Relaxed structures: I-43d Cu15Si4(110) on Pnma NiSi(011)

2 cells of Cu15Si4(110) on 4 of NiSi(011), with [1-11] along [11-1]; the film is strained by +4.9% and −2.9% in the plane and −0.9% along its normal. The learned potential PET-MAD placed the film on the substrate, for up to three pairs of terminations. DFT then relaxed up to 6 Å on each side of the interface, with the rest of the substrate held and the rest of the film rigid, and the same atoms of each slab alone.

The interface (120 Cu, 80 Ni and 112 Si atoms), relaxed in r2SCAN+rVV10:
312
Lattice="5.109 6.486 0 -10.218 12.9721 0 0 0 40.32" pbc="T T F"
Si 0.875 1.439 6.937
Si -3.428 4.678 6.928
Si 1.681 4.678 6.928
Si -4.234 7.925 6.937
Si 0.875 7.925 6.937
Si -8.537 11.164 6.928
Si -3.428 11.164 6.928
Si -4.234 14.411 6.937
Ni -0.001 3.39 7.659
Ni -2.555 6.631 7.66
Ni 2.554 6.631 7.66
Ni -5.11 9.876 7.659
Ni -0.001 9.876 7.659
Ni -7.664 13.117 7.66
Ni -2.555 13.117 7.66
Ni -5.11 16.362 7.659
Ni 0.07 5.998 7.899
Ni -2.623 9.242 7.906
Ni 2.486 9.242 7.906
Ni -5.039 12.484 7.899
Ni 0.07 12.484 7.899
Ni -7.732 15.728 7.906
Ni -2.623 15.728 7.906
Ni -5.039 18.97 7.899
Si -0.932 1.446 8.581
Si -1.622 4.692 8.579
Si 3.487 4.692 8.579
Si -6.041 7.932 8.581
Si -0.932 7.932 8.581
Si -6.731 11.178 8.579
Si -1.622 11.178 8.579
Si -6.041 14.418 8.581
Si 0.937 2.918 9.644
Si -3.492 6.159 9.643
Si 1.617 6.159 9.643
Si -4.172 9.404 9.644
Si 0.937 9.404 9.644
Si -8.6 12.645 9.643
Si -3.492 12.645 9.643
Si -4.172 15.89 9.644
Ni -0.052 4.851 10.377
Ni -2.502 8.094 10.377
Ni 2.607 8.094 10.377
Ni -5.161 11.337 10.377
Ni -0.052 11.337 10.377
Ni -7.611 14.58 10.377
Ni -2.502 14.58 10.377
Ni -5.161 17.823 10.377
Ni 0.027 1.036 10.704
Ni -2.58 4.28 10.707
Ni 2.529 4.28 10.707
Ni -5.082 7.522 10.704
Ni 0.027 7.522 10.704
Ni -7.689 10.766 10.707
Ni -2.58 10.766 10.707
Ni -5.082 14.008 10.704
Si -0.921 2.966 11.488
Si -1.632 6.21 11.487
Si 3.477 6.21 11.487
Si -6.03 9.451 11.488
Si -0.921 9.451 11.488
Si -6.741 12.696 11.487
Si -1.632 12.696 11.487
Si -6.03 15.938 11.488
Si 0.914 4.574 12.43
Si -3.469 7.817 12.43
Si 1.64 7.817 12.43
Si -4.195 11.06 12.43
Si 0.914 11.06 12.43
Si -8.578 14.303 12.43
Si -3.469 14.303 12.43
Si -4.195 17.546 12.43
Ni -2.513 3.276 13.206
Ni -0.041 6.519 13.206
Ni 5.068 6.519 13.206
Ni -7.622 9.762 13.206
Ni -2.513 9.762 13.206
Ni -5.15 13.005 13.206
Ni -0.041 13.005 13.206
Ni -7.622 16.248 13.206
Ni 0.041 2.69 13.556
Ni -2.595 5.933 13.556
Ni 2.513 5.933 13.556
Ni -5.068 9.176 13.556
Ni 0.041 9.176 13.556
Ni -7.705 12.419 13.556
Ni -2.595 12.419 13.556
Ni -5.068 15.662 13.556
Si -0.914 4.635 14.333
Si -1.64 7.878 14.333
Si 3.469 7.878 14.333
Si -6.023 11.121 14.333
Si -0.914 11.121 14.333
Si -6.749 14.364 14.333
Si -1.64 14.364 14.333
Si -6.023 17.607 14.333
Si 1.656 3.027 15.283
Si -4.194 6.248 15.292
Si 0.927 6.263 15.286
Si -3.462 9.479 15.298
Si 1.634 9.509 15.295
Si -9.296 12.738 15.292
Si -4.182 12.725 15.284
Si -3.46 15.993 15.291
Ni -0.023 1.714 16.045
Ni -2.53 4.96 16.115
Ni 2.619 4.965 16.065
Ni -5.147 8.187 16.065
Ni -0.041 8.201 16.061
Ni -7.638 11.441 16.119
Ni -2.519 11.406 16.085
Ni -5.137 14.675 16.056
Ni 0.058 4.384 16.358
Ni -2.595 7.598 16.405
Ni 2.531 7.611 16.404
Ni -5.067 10.84 16.39
Ni 0.03 10.841 16.422
Ni -7.694 14.11 16.378
Ni -2.602 14.095 16.386
Ni -5.056 17.334 16.405
Si -1.64 3.065 17.132
Si -6.016 12.791 17.147
Si -0.931 12.778 17.15
Si -0.896 6.315 17.171
Si 4.217 6.304 17.227
Si -6.746 9.539 17.173
Si -6.702 16.042 17.177
Si -1.606 9.513 17.261
Si 0.94 1.439 18.1
Si -3.497 4.547 18.245
Si 1.707 4.716 18.173
Si -4.202 7.841 18.159
Si 0.925 7.915 18.156
Si -8.649 11.083 18.243
Si -3.478 11.084 18.179
Si -4.185 14.357 18.154
Ni -0.04 3.454 18.7
Ni -2.522 6.511 18.831
Ni -7.646 13.028 18.774
Ni 2.675 6.649 18.884
Ni -5.193 9.779 18.883
Ni -2.459 13.048 18.858
Ni -0.112 9.781 19.035
Ni -5.187 16.278 19.034
Ni 0.019 5.961 19.183
Ni 2.641 9.207 19.212
Ni -5.096 12.366 19.162
Ni 0.01 12.407 19.172
Ni -7.663 15.694 19.158
Ni -2.536 15.658 19.2
Ni -2.646 9.178 19.264
Ni -5.024 19.087 19.336
Si 3.442 4.831 20.03
Si -5.93 7.896 20.003
Si -6.186 14.181 19.991
Si -0.488 1.82 20.076
Si -1.645 4.723 20.14
Si -6.8 11.159 20.051
Si -1.791 11.225 20.075
Si -1.166 7.79 20.188
Cu 1.081 7.803 20.535
Cu -3.944 14.132 20.572
Cu 1.028 3.715 20.837
Cu -3.962 10.616 20.869
Cu -3.478 6.586 21.106
Cu -8.508 14.064 21.072
Cu -3.788 16.628 21.104
Cu 0.204 11.012 21.235
Cu 3.228 7.101 21.291
Cu -6.289 15.983 21.406
Cu 0.074 5.832 21.645
Cu 2.344 9.495 21.707
Cu -5.386 12.386 21.737
Cu -2.106 14.921 21.905
Cu -4.785 8.574 21.99
Cu -2.365 8.695 22.066
Cu -5.132 18.421 22.062
Cu 2.549 5.043 22.213
Si -7.775 11.94 22.214
Cu -2.823 12.403 22.168
Si 0.003 8.841 22.319
Cu -0.361 2.391 22.444
Si -0.51 12.949 22.649
Si -1.86 4.935 22.677
Si -4.382 14.568 22.817
Si 1.953 2.9 22.858
Cu -6.69 13.997 23.021
Cu 1.504 7.139 23.254
Cu -6.123 10.359 23.274
Si -3.798 10.446 23.281
Cu -1.34 10.67 23.332
Cu 1.082 10.863 23.449
Si 3.828 6.989 23.544
Cu -3.393 6.744 23.596
Cu -0.967 6.986 23.611
Cu -9.023 13.692 23.566
Cu -3.468 16.617 23.575
Cu 0.32 4.466 23.798
Cu -5.973 16.248 23.798
Cu -2.29 13.909 24.117
Cu -2.176 2.936 24.18
Cu -4.803 12.648 24.2
Cu -5.065 8.36 24.455
Cu 2.623 5.096 24.58
Cu -7.374 12.013 24.602
Cu 0.279 8.797 24.658
Cu -2.535 8.895 24.673
Cu -5.093 18.401 24.715
Cu -0.382 12.424 25.018
Cu -0.224 1.907 25.241
Cu 2.06 2.74 25.15
Cu -1.66 5.245 25.203
Cu -2.745 11.613 25.195
Cu -4.192 14.991 25.26
Si 0.58 6.275 25.517
Si -7.049 9.523 25.506
Cu 2.688 7.352 25.622
Cu -4.907 10.558 25.591
Cu -6.369 14.031 25.753
Cu 1.322 10.779 25.89
Si -3.539 6.942 26.061
Si -1.004 10.209 26.085
Si -8.67 13.391 26.086
Si -6.104 16.634 26.15
Cu -1.259 7.548 26.43
Cu -3.813 17.277 26.43
Cu 0.176 4.032 26.605
Cu -2.379 13.761 26.605
Si -1.966 3.046 26.692
Si -4.52 12.775 26.692
Cu 2.327 5.115 26.919
Cu -5.336 8.358 26.919
Cu 0.896 8.515 26.942
Cu -6.767 11.758 26.942
Cu 4.644 5.966 27.118
Cu -3.02 9.209 27.118
Cu -0.028 12.008 27.463
Cu -7.692 15.251 27.463
Cu -2.259 5.516 27.628
Cu -4.813 15.245 27.628
Cu 0.089 1.823 27.78
Cu -2.465 11.552 27.78
Cu 0.325 6.167 27.926
Cu -7.339 9.41 27.926
Cu 2.833 7.555 28.095
Cu -4.83 10.798 28.095
Cu -0.829 9.769 28.434
Cu -8.493 13.012 28.434
Cu -3.901 7.271 28.605
Cu 1.618 10.143 28.573
Cu -6.045 13.386 28.573
Cu -6.455 17 28.605
Si 1.289 3.817 28.801
Si -1.265 13.546 28.801
Cu -1.054 3.743 28.856
Cu -3.608 13.472 28.856
Cu -1.542 7.495 29.094
Cu -4.096 17.224 29.094
Si 4.572 6.404 29.454
Si 0.752 8.012 29.471
Si -3.091 9.647 29.454
Si -6.912 11.255 29.471
Cu 2.261 5.807 29.68
Cu -5.402 9.05 29.68
Si -2.578 5.527 30.032
Cu 0.142 11.778 29.968
Cu -7.521 15.022 29.968
Si -5.132 15.256 30.032
Cu 0.285 1.988 30.314
Cu -2.269 11.717 30.314
Cu -0.096 5.802 30.353
Cu -2.651 15.531 30.353
Cu 2.953 8.03 30.528
Cu -4.711 11.273 30.528
Cu -1.066 9.276 30.814
Cu -8.729 12.519 30.814
Cu -3.445 7.816 30.932
Cu -6 17.545 30.932
Cu 1.369 9.897 30.97
Cu -6.295 13.14 30.97
Cu 1.528 3.942 31.139
Cu -1.026 13.671 31.139
Cu -1.314 3.872 31.228
Cu -3.868 13.601 31.228
Cu 0.71 7.655 32.004
Cu -6.953 10.898 32.004
Cu -3.753 5.665 32.249
Cu -1.555 6.632 32.2
Cu 4.644 6.964 32.202
Cu -3.019 10.207 32.202
Cu -6.307 15.394 32.249
Cu -4.109 16.361 32.2
Cu 2.476 6.004 32.403
Cu -5.188 9.247 32.403
Si -0.778 11.206 32.371
Si -8.441 14.449 32.371
Si 0.268 5.238 32.802
Si 2.837 8.543 32.848
Si -4.827 11.786 32.848
Si -2.287 14.967 32.802
Cu -0.023 2.816 33.004
Cu -2.577 12.545 33.004
Cu -1.22 8.87 33.202
Cu -8.884 12.113 33.202
Si -3.324 7.892 33.315
Cu 0.973 9.894 33.344
Cu -6.69 13.137 33.344
Si -5.878 17.621 33.315
Cu 2.191 3.763 33.446
Cu -5.472 7.006 33.446
Cu -1.895 4.408 33.479
Cu -4.45 14.137 33.479

The strained slab of I-43d Cu15Si4(110) alone (120 Cu and 32 Si atoms), relaxed in r2SCAN+rVV10:
152
Lattice="5.109 6.486 0 -10.218 12.9721 0 0 0 25.6" pbc="T T F"
Cu 1.575 6.912 6.54
Cu -6.087 10.154 6.537
Cu 4.089 7.155 6.717
Cu -3.571 10.396 6.717
Cu -0.845 6.622 6.894
Cu -3.397 16.351 6.896
Cu -1.047 10.685 6.997
Cu -8.713 13.929 6.998
Cu -3.27 6.313 7.147
Cu -5.823 16.044 7.147
Cu 0.638 4.741 7.281
Cu -1.915 14.469 7.28
Cu 2.527 8.955 7.487
Cu -5.136 12.192 7.494
Cu 3.026 5.14 7.554
Cu -4.636 8.383 7.554
Si 0.171 8.643 7.606
Si -7.494 11.886 7.607
Cu -2.203 8.573 7.795
Cu -4.759 18.304 7.794
Cu -0.197 2.551 8.089
Si -1.654 4.703 8.101
Cu -2.751 12.28 8.089
Si -4.208 14.432 8.1
Si 2.145 3.029 8.161
Si -0.41 12.758 8.162
Cu 1.094 10.732 8.433
Cu -6.569 13.975 8.429
Cu 1.526 6.892 8.932
Cu -6.143 10.125 8.928
Si 3.919 7.066 9.025
Si -3.748 10.31 9.025
Cu -0.924 6.899 9.293
Cu -1.221 10.543 9.328
Cu -8.881 13.783 9.33
Cu -3.482 16.632 9.294
Cu -3.353 6.427 9.479
Cu -5.91 16.156 9.479
Cu 0.371 4.35 9.674
Cu -2.183 14.081 9.673
Cu -2.216 2.955 9.834
Cu -4.766 12.69 9.835
Cu 2.747 5.07 10.044
Cu -4.914 8.312 10.045
Cu 0.382 8.774 10.089
Cu -7.273 12.016 10.088
Cu -2.499 8.717 10.308
Cu -5.056 18.445 10.309
Cu 2.109 2.767 10.634
Cu -0.446 12.496 10.634
Cu -0.207 1.926 10.842
Cu -1.609 5.189 10.821
Cu -2.762 11.653 10.844
Cu -4.163 14.921 10.822
Si 0.616 6.277 11.132
Si -7.048 9.52 11.132
Cu 2.753 7.299 11.189
Cu -4.914 10.544 11.186
Cu 1.302 10.802 11.31
Cu -6.362 14.046 11.31
Si -3.524 6.907 11.746
Si -0.957 10.135 11.681
Si -8.62 13.377 11.681
Si -6.078 16.635 11.747
Cu -1.235 7.54 12.005
Cu -3.79 17.268 12.005
Cu 0.199 4.023 12.18
Cu -2.355 13.752 12.18
Si -1.942 3.038 12.267
Si -4.497 12.767 12.267
Cu 2.35 5.107 12.495
Cu -5.313 8.35 12.495
Cu 0.919 8.507 12.517
Cu -6.744 11.749 12.517
Cu 4.667 5.958 12.693
Cu -2.996 9.201 12.693
Cu -0.005 12 13.039
Cu -7.668 15.243 13.039
Cu -2.235 5.508 13.203
Cu -4.79 15.237 13.203
Cu 0.113 1.815 13.356
Cu -2.442 11.544 13.356
Cu 0.348 6.158 13.502
Cu -7.315 9.401 13.502
Cu 2.857 7.546 13.671
Cu -4.807 10.789 13.671
Cu -0.806 9.76 14.01
Cu -8.469 13.003 14.01
Cu 1.642 10.135 14.149
Cu -6.022 13.378 14.149
Cu -3.877 7.263 14.18
Cu -6.432 16.992 14.18
Cu -1.03 3.734 14.432
Si 1.313 3.808 14.377
Cu -3.585 13.463 14.432
Si -1.242 13.537 14.377
Cu -1.518 7.487 14.67
Cu -4.073 17.216 14.67
Si 4.596 6.396 15.03
Si 0.775 8.003 15.047
Si -3.068 9.639 15.03
Si -6.888 11.246 15.047
Cu 2.284 5.798 15.255
Cu -5.379 9.041 15.255
Cu 0.166 11.77 15.544
Cu -7.498 15.013 15.544
Si -2.554 5.519 15.607
Si -5.109 15.248 15.607
Cu 0.309 1.979 15.889
Cu -0.073 5.794 15.928
Cu -2.246 11.708 15.889
Cu -2.627 15.523 15.928
Cu 2.976 8.021 16.103
Cu -4.688 11.264 16.103
Cu -1.042 9.268 16.39
Cu -8.706 12.511 16.39
Cu -3.422 7.808 16.508
Cu 1.392 9.889 16.545
Cu -6.271 13.132 16.545
Cu -5.976 17.537 16.508
Cu 1.552 3.933 16.714
Cu -1.003 13.662 16.714
Cu -1.29 3.863 16.803
Cu -3.845 13.592 16.803
Cu 0.733 7.646 17.58
Cu -6.93 10.889 17.58
Cu -3.73 5.657 17.824
Cu -1.531 6.623 17.775
Cu 4.668 6.956 17.777
Cu -2.996 10.199 17.777
Cu -6.284 15.386 17.824
Cu -4.086 16.352 17.775
Si -0.754 11.198 17.946
Si -8.418 14.441 17.946
Cu 2.499 5.995 17.978
Cu -5.164 9.238 17.978
Si 0.291 5.23 18.377
Si 2.86 8.535 18.424
Si -4.803 11.778 18.424
Si -2.263 14.959 18.377
Cu 0 2.808 18.58
Cu -2.554 12.537 18.58
Cu -1.197 8.861 18.777
Cu -8.86 12.104 18.777
Si -3.3 7.884 18.89
Cu 0.997 9.886 18.92
Cu -6.667 13.129 18.92
Si -5.855 17.613 18.89
Cu 2.215 3.755 19.021
Cu -5.449 6.998 19.021
Cu -1.872 4.399 19.054
Cu -4.426 14.128 19.054

The interface (120 Cu, 80 Ni and 112 Si atoms), relaxed in r2SCAN+rVV10:
312
Lattice="5.109 6.486 0 -10.218 12.9721 0 0 0 40.32" pbc="T T F"
Si 0.875 1.439 6.8
Si -3.428 4.678 6.791
Si 1.681 4.678 6.791
Si -4.234 7.925 6.8
Si 0.875 7.925 6.8
Si -8.537 11.164 6.791
Si -3.428 11.164 6.791
Si -4.234 14.411 6.8
Ni -0.001 3.39 7.522
Ni -2.555 6.631 7.523
Ni 2.554 6.631 7.523
Ni -5.11 9.876 7.522
Ni -0.001 9.876 7.522
Ni -7.664 13.117 7.523
Ni -2.555 13.117 7.523
Ni -5.11 16.362 7.522
Ni 0.07 5.998 7.763
Ni -2.623 9.242 7.769
Ni 2.486 9.242 7.769
Ni -5.039 12.484 7.763
Ni 0.07 12.484 7.763
Ni -7.732 15.728 7.769
Ni -2.623 15.728 7.769
Ni -5.039 18.97 7.763
Si -0.932 1.446 8.445
Si -1.622 4.692 8.442
Si 3.487 4.692 8.442
Si -6.041 7.932 8.445
Si -0.932 7.932 8.445
Si -6.731 11.178 8.442
Si -1.622 11.178 8.442
Si -6.041 14.418 8.445
Si 0.937 2.918 9.507
Si -3.492 6.159 9.506
Si 1.617 6.159 9.506
Si -4.172 9.404 9.507
Si 0.937 9.404 9.507
Si -8.6 12.645 9.506
Si -3.492 12.645 9.506
Si -4.172 15.89 9.507
Ni -0.052 4.851 10.241
Ni -2.502 8.094 10.241
Ni 2.607 8.094 10.241
Ni -5.161 11.337 10.241
Ni -0.052 11.337 10.241
Ni -7.611 14.58 10.241
Ni -2.502 14.58 10.241
Ni -5.161 17.823 10.241
Ni 0.027 1.036 10.567
Ni -2.58 4.28 10.571
Ni 2.529 4.28 10.571
Ni -5.082 7.522 10.567
Ni 0.027 7.522 10.567
Ni -7.689 10.766 10.571
Ni -2.58 10.766 10.571
Ni -5.082 14.008 10.567
Si -0.921 2.966 11.352
Si -1.632 6.21 11.35
Si 3.477 6.21 11.35
Si -6.03 9.451 11.352
Si -0.921 9.451 11.352
Si -6.741 12.696 11.35
Si -1.632 12.696 11.35
Si -6.03 15.938 11.352
Si 0.914 4.574 12.293
Si -3.469 7.817 12.293
Si 1.64 7.817 12.293
Si -4.195 11.06 12.293
Si 0.914 11.06 12.293
Si -8.578 14.303 12.293
Si -3.469 14.303 12.293
Si -4.195 17.546 12.293
Ni -2.513 3.276 13.069
Ni -0.041 6.519 13.069
Ni 5.068 6.519 13.069
Ni -7.622 9.762 13.069
Ni -2.513 9.762 13.069
Ni -5.15 13.005 13.069
Ni -0.041 13.005 13.069
Ni -7.622 16.248 13.069
Ni 0.041 2.69 13.42
Ni -2.595 5.933 13.42
Ni 2.513 5.933 13.42
Ni -5.068 9.176 13.42
Ni 0.041 9.176 13.42
Ni -7.705 12.419 13.42
Ni -2.595 12.419 13.42
Ni -5.068 15.662 13.42
Si -0.914 4.635 14.196
Si -1.64 7.878 14.196
Si 3.469 7.878 14.196
Si -6.023 11.121 14.196
Si -0.914 11.121 14.196
Si -6.749 14.364 14.196
Si -1.64 14.364 14.196
Si -6.023 17.607 14.196
Si -3.491 9.494 15.144
Si -9.308 12.749 15.149
Si -4.173 12.736 15.129
Si 1.637 3.014 15.157
Si -4.21 6.251 15.163
Si 0.921 6.251 15.163
Si 1.639 9.493 15.153
Si -3.449 15.99 15.157
Ni -0.039 1.715 15.937
Ni 2.605 4.928 15.934
Ni -2.526 4.95 15.934
Ni -0.035 8.196 15.945
Ni -2.516 11.426 15.92
Ni -5.118 14.697 15.911
Ni -5.149 8.179 15.978
Ni -7.635 11.44 15.958
Ni -7.693 14.1 16.217
Ni 0.052 4.387 16.29
Ni -2.629 7.616 16.251
Ni 2.516 7.597 16.265
Ni -5.066 10.831 16.262
Ni 0.052 10.853 16.262
Ni -2.593 14.076 16.259
Ni -5.065 17.334 16.259
Si -5.964 12.814 16.896
Si -1.642 3.076 17.025
Si -1.008 6.313 17.038
Si 4.167 6.287 17.033
Si -1.645 9.545 16.989
Si -6.758 9.522 17.067
Si -0.955 12.768 17.072
Si -6.675 16.002 17.089
Si 0.99 1.357 17.982
Si 0.975 7.834 18.03
Si -8.612 11.032 18.029
Si -3.46 11.08 18.04
Si -3.434 4.64 18.084
Si 1.735 4.582 18.068
Si -4.189 7.803 18.105
Si -4.171 14.376 18.06
Ni -7.538 12.983 18.496
Ni -0.01 3.283 18.678
Ni -0.05 9.765 18.664
Ni -5.193 9.803 18.762
Ni 0.076 5.891 18.886
Ni 2.644 6.542 18.875
Ni -5.066 12.423 18.903
Ni -2.506 13.023 18.876
Ni -2.579 9.128 19.014
Ni -5.153 16.269 19.021
Ni -5.051 18.863 18.994
Ni -2.519 6.518 19.135
Ni 2.576 9.175 19.061
Ni 0.006 12.386 19.077
Ni -7.64 15.644 19.09
Ni -2.625 15.705 19.137
Si -0.731 1.368 19.735
Si -0.79 7.911 19.791
Si -1.649 11.016 19.754
Si -6.789 11.301 19.772
Si -1.413 4.604 19.929
Si -5.974 7.936 19.913
Si -5.946 14.25 19.94
Si 3.407 4.694 20.008
Cu 1.285 10.746 20.606
Cu -8.287 13.676 20.607
Cu 0.911 3.044 20.997
Cu -3.916 12.322 21.031
Cu -4.375 9.553 21.097
Cu 0.626 6.601 21.171
Si -4.231 16.001 21.203
Cu -4.181 6.632 21.275
Cu -1.522 2.813 21.376
Cu -6.941 9.664 21.382
Cu -1.426 12.621 21.361
Si -1.91 6.421 21.542
Cu 3.003 6.752 21.466
Cu -6.924 15.822 21.519
Si 0.179 0.728 22.047
Si -2.352 10.401 21.972
Si 1.444 8.854 22.085
Si -6.112 11.967 22.085
Cu -8.44 11.586 22.204
Cu -0.781 8.378 22.312
Cu -5.275 14.154 22.345
Cu -0.328 4.695 22.452
Si 2.017 4.751 22.494
Cu -5.734 17.869 22.47
Si -5.6 8.063 22.634
Cu -2.866 14.271 22.594
Cu -3.129 8.211 22.82
Cu -0.083 10.692 22.798
Cu -2.763 4.547 22.866
Cu -7.691 13.824 22.992
Cu -4.104 11.369 23.271
Cu 0.798 2.662 23.499
Cu 1.135 6.957 23.522
Cu 3.54 8.165 23.471
Cu -6.606 10.215 23.658
Cu -1.767 12.321 23.732
Cu -4.175 16.105 23.653
Cu -1.443 6.388 23.849
Cu -4.387 6.365 23.899
Cu -6.927 16.158 23.949
Cu -2.184 9.964 24.309
Cu -9.89 13.25 24.334
Cu -5.924 12.646 24.422
Cu 3.142 5.827 24.484
Cu 1.668 9.34 24.499
Cu -4.557 9.148 24.587
Si -1.174 3.824 24.709
Si -3.736 13.554 24.714
Cu 0.96 4.815 24.813
Cu -1.572 14.521 24.869
Cu -0.439 8.344 25.044
Cu -8.108 11.663 24.973
Si -2.751 7.736 25.316
Si -0.208 10.97 25.29
Si -7.847 14.227 25.322
Si -5.283 17.452 25.292
Cu -3.031 5.125 25.598
Cu -5.567 14.86 25.622
Cu -4.139 11.354 25.797
Si 1.403 7.066 25.91
Cu 3.512 8.085 25.893
Si -6.271 10.367 25.978
Cu 0.576 2.672 26.092
Cu -3.402 15.849 26.053
Cu -0.868 6.069 26.18
Cu -1.982 12.41 26.191
Cu -4.765 6.787 26.339
Cu -7.319 16.516 26.339
Cu -1.774 9.586 26.685
Cu -9.437 12.829 26.685
Cu 1.105 9.58 26.849
Cu -6.558 12.823 26.849
Cu 3.453 5.887 27.001
Cu -4.21 9.13 27.001
Cu -1.42 3.744 27.147
Cu -3.975 13.473 27.147
Cu 1.088 5.132 27.316
Cu -6.575 8.375 27.316
Cu -2.574 7.346 27.655
Cu -5.129 17.075 27.655
Cu -0.548 11.361 27.839
Cu -8.212 14.605 27.839
Cu -0.124 7.708 27.863
Cu -7.787 10.951 27.863
Si -0.457 1.441 28.082
Si -3.012 11.17 28.082
Cu 2.295 7.78 28.164
Cu -5.368 11.024 28.164
Cu -3.295 5.052 28.339
Cu -5.85 14.781 28.339
Si 2.811 3.862 28.641
Si -0.988 5.606 28.596
Si -4.852 7.105 28.641
Si -3.542 15.335 28.596
Cu 0.487 3.468 29.092
Cu -2.067 13.197 29.092
Cu -1.614 9.455 29.186
Si 0.749 9.536 29.238
Cu -9.277 12.698 29.186
Si -6.915 12.779 29.238
Cu -1.907 3.284 29.461
Cu 3.66 5.95 29.518
Cu -4.003 9.193 29.518
Cu -4.462 13.013 29.461
Cu 1.218 5.782 29.767
Cu -6.446 9.025 29.767
Cu -2.761 6.787 30.028
Cu -5.316 16.516 30.028
Cu -0.423 7.559 30.271
Cu -8.087 10.802 30.271
Cu -0.568 11.597 30.27
Cu -8.231 14.84 30.27
Cu -0.541 1.525 30.468
Cu -3.095 11.254 30.468
Cu 1.981 8.056 30.689
Cu -5.683 11.299 30.689
Cu -3.405 4.498 30.906
Cu -0.976 5.149 30.856
Cu -5.96 14.227 30.906
Cu -3.53 14.878 30.856
Cu 2.727 4.171 30.977
Cu -4.937 7.414 30.977
Si -2.405 8.689 31.369
Si -4.959 18.418 31.369
Cu -0.153 9.529 31.785
Cu -7.816 12.772 31.785
Cu 0.565 3.403 31.91
Cu -1.99 13.132 31.91
Si 0.961 5.827 32.221
Cu 3.257 6.517 32.183
Si -6.702 9.069 32.221
Cu -4.406 9.76 32.183
Si -1.585 2.528 32.47
Si -4.14 12.257 32.47
Cu -3.039 6.333 32.557
Si -0.049 11.826 32.628
Si -7.713 15.069 32.628
Cu -5.593 16.062 32.557
Cu 0.397 1.038 32.69
Cu -0.846 7.278 32.698
Cu -2.158 10.767 32.69
Cu -3.4 17.007 32.698
Cu 1.45 7.992 33.057
Cu -6.213 11.236 33.057
Cu -1.078 4.817 33.186
Cu 1.759 10.405 33.243
Cu -5.905 13.648 33.243
Cu -3.632 14.546 33.186
Cu 2.53 4.378 33.34
Cu -5.134 7.622 33.34
Cu -2.823 8.513 33.618
Cu -5.377 18.242 33.618
